Relaxed surfaces of Tc3ScC (Pm-3m)

Miller indices refer to the conventional cell with roughly a = 4.1 Å. A slab's termination, or an adsorbate's site, needn't be the most stable one. Unless it was free, the lattice is the bulk crystal's, which may come from another functional.

A (100) slab (3 C, 3 Sc and 9 Tc atoms), relaxed in PBEsol with the first 5 atoms held:
15
Lattice="4.0909 0 0 0 4.0909 0 0 0 25.1274" pbc="T T F"
Sc 0 0 11.541
Tc 2.045 2.045 11.541
Tc 2.045 0 13.586
Tc 0 2.045 13.586
C 2.045 2.045 13.586
Tc 2.045 2.045 7.55
Sc 0 0 7.572
C 2.045 2.045 9.481
Tc 2.045 0 9.552
Tc 0 2.045 9.552
Sc 0 0 15.583
Tc 2.045 2.045 15.653
Tc 2.045 0 17.523
Tc 0 2.045 17.523
C 2.045 2.045 17.751

A (111) slab (10 C, 10 Sc and 30 Tc atoms), relaxed in PBEsol with the first 12 atoms held:
50
Lattice="5.7855 0 0 0 10.0207 0 0 0 26.7095" pbc="T T F"
C 0 3.34 12.174
C 2.893 8.351 12.174
Tc 0 1.67 13.355
Sc 2.893 1.67 13.355
Tc 1.446 4.175 13.355
Tc 4.339 4.175 13.355
Sc 0 6.68 13.355
Tc 2.893 6.68 13.355
Tc 1.446 9.186 13.355
Tc 4.339 9.186 13.355
C 0 0 14.536
C 2.893 5.01 14.536
C 0 10.002 7.668
Tc 1.408 0.912 8.648
Tc 4.378 0.912 8.648
Sc 0 3.437 8.55
Sc 2.893 8.528 8.559
Tc 0 8.347 8.679
Tc 1.711 5.897 8.818
Tc 4.074 5.897 8.818
Tc 2.893 3.427 8.868
C 2.893 1.676 9.834
C 0 6.612 9.761
Tc 1.327 2.452 10.899
Tc 4.459 2.452 10.899
Tc 1.509 7.451 10.911
Tc 4.276 7.451 10.911
Tc 2.893 0.028 10.957
Tc 0 5.05 11.034
Sc 0 9.915 11.024
Sc 2.893 4.907 11.194
Sc 2.893 8.454 15.515
Sc 0 3.446 15.686
Tc 0 8.311 15.676
Tc 1.327 0.889 15.81
Tc 4.459 0.889 15.81
Tc 2.893 3.313 15.752
Tc 1.509 5.91 15.798
Tc 4.276 5.91 15.798
C 2.893 1.664 16.876
C 0 6.749 16.949
Tc 2.893 9.934 17.842
Tc 1.711 7.464 17.891
Tc 4.074 7.464 17.891
Tc 0 5.014 18.03
Tc 1.408 2.428 18.062
Tc 4.378 2.428 18.062
Sc 2.893 4.833 18.151
Sc 0 9.924 18.159
C 0 3.359 19.042

A (110) slab (4 C, 4 Sc and 12 Tc atoms), relaxed in PBEsol with the first 10 atoms held:
20
Lattice="4.0909 0 0 0 5.7855 0 0 0 25.0246" pbc="T T F"
Tc 2.045 1.446 10.343
Tc 2.045 4.339 10.343
Sc 0 0 11.789
Tc 0 2.893 11.789
C 2.045 2.893 11.789
Tc 2.045 1.446 13.235
Tc 2.045 4.339 13.235
Tc 0 0 14.682
C 2.045 0 14.682
Sc 0 2.893 14.682
Tc 2.045 1.631 7.716
Tc 2.045 4.155 7.716
Tc 0 0 8.628
C 2.045 0 8.873
Sc 0 2.893 9.035
Tc 2.045 1.48 16.124
Tc 2.045 4.305 16.124
Sc 0 0 17.325
Tc 0 2.893 17.383
C 2.045 2.893 17.585

A (211) slab (14 C, 14 Sc and 42 Tc atoms), relaxed in PBEsol with the first 24 atoms held:
70
Lattice="5.7855 0 0 0 14.1714 0 0 0 26.5908" pbc="T T F"
Tc 1.446 0 11.625
Tc 4.339 0 11.625
Tc 1.446 7.086 11.625
Tc 4.339 7.086 11.625
Tc 0 2.362 12.46
Sc 2.893 2.362 12.46
C 2.893 5.905 12.46
Tc 0 9.448 12.46
Sc 2.893 9.448 12.46
C 2.893 12.99 12.46
Tc 1.446 4.724 13.295
Tc 4.339 4.724 13.295
Tc 1.446 11.81 13.295
Tc 4.339 11.81 13.295
Sc 0 0 14.13
Tc 2.893 0 14.13
C 0 3.543 14.13
Sc 0 7.086 14.13
Tc 2.893 7.086 14.13
C 0 10.629 14.13
Tc 1.446 2.362 14.966
Tc 4.339 2.362 14.966
Tc 1.446 9.448 14.966
Tc 4.339 9.448 14.966
Tc 2.893 3.027 7.416
Sc 0 2.074 7.673
C 0 12.439 8.073
Tc 1.191 4.654 8.486
Tc 4.595 4.654 8.486
Tc 1.643 11.488 8.52
Tc 4.143 11.488 8.52
C 2.893 9.735 8.578
Sc 2.893 7.327 8.901
Sc 2.893 0.129 8.974
C 2.893 3.607 9.205
Tc 0 13.99 9.21
Tc 0 6.921 9.352
Tc 1.459 2.314 9.903
Tc 4.326 2.314 9.903
Tc 1.438 9.495 9.916
Tc 4.347 9.495 9.916
Tc 2.893 4.915 10.681
Tc 2.893 11.944 10.741
C 0 1.182 10.803
C 0 8.309 10.784
Sc 0 11.815 10.913
Sc 0 4.63 10.993
Sc 2.893 11.876 15.549
Sc 2.893 4.786 15.748
C 2.893 1.137 15.777
Tc 0 4.726 15.793
C 2.893 8.287 15.787
Tc 0 11.688 15.894
Tc 1.36 14.156 16.598
Tc 4.425 14.156 16.598
Tc 1.447 7.17 16.688
Tc 4.338 7.17 16.688
Tc 2.893 9.757 17.242
C 0 5.931 17.339
Tc 2.893 2.401 17.373
Sc 0 2.45 17.445
Sc 0 9.333 17.648
C 0 13.046 17.612
Tc 1.593 11.855 17.958
Tc 4.192 11.855 17.958
Tc 1.543 4.832 18.281
Tc 4.243 4.832 18.281
C 2.893 3.579 18.911
Sc 2.893 7.396 18.866
Tc 0 6.584 19.157
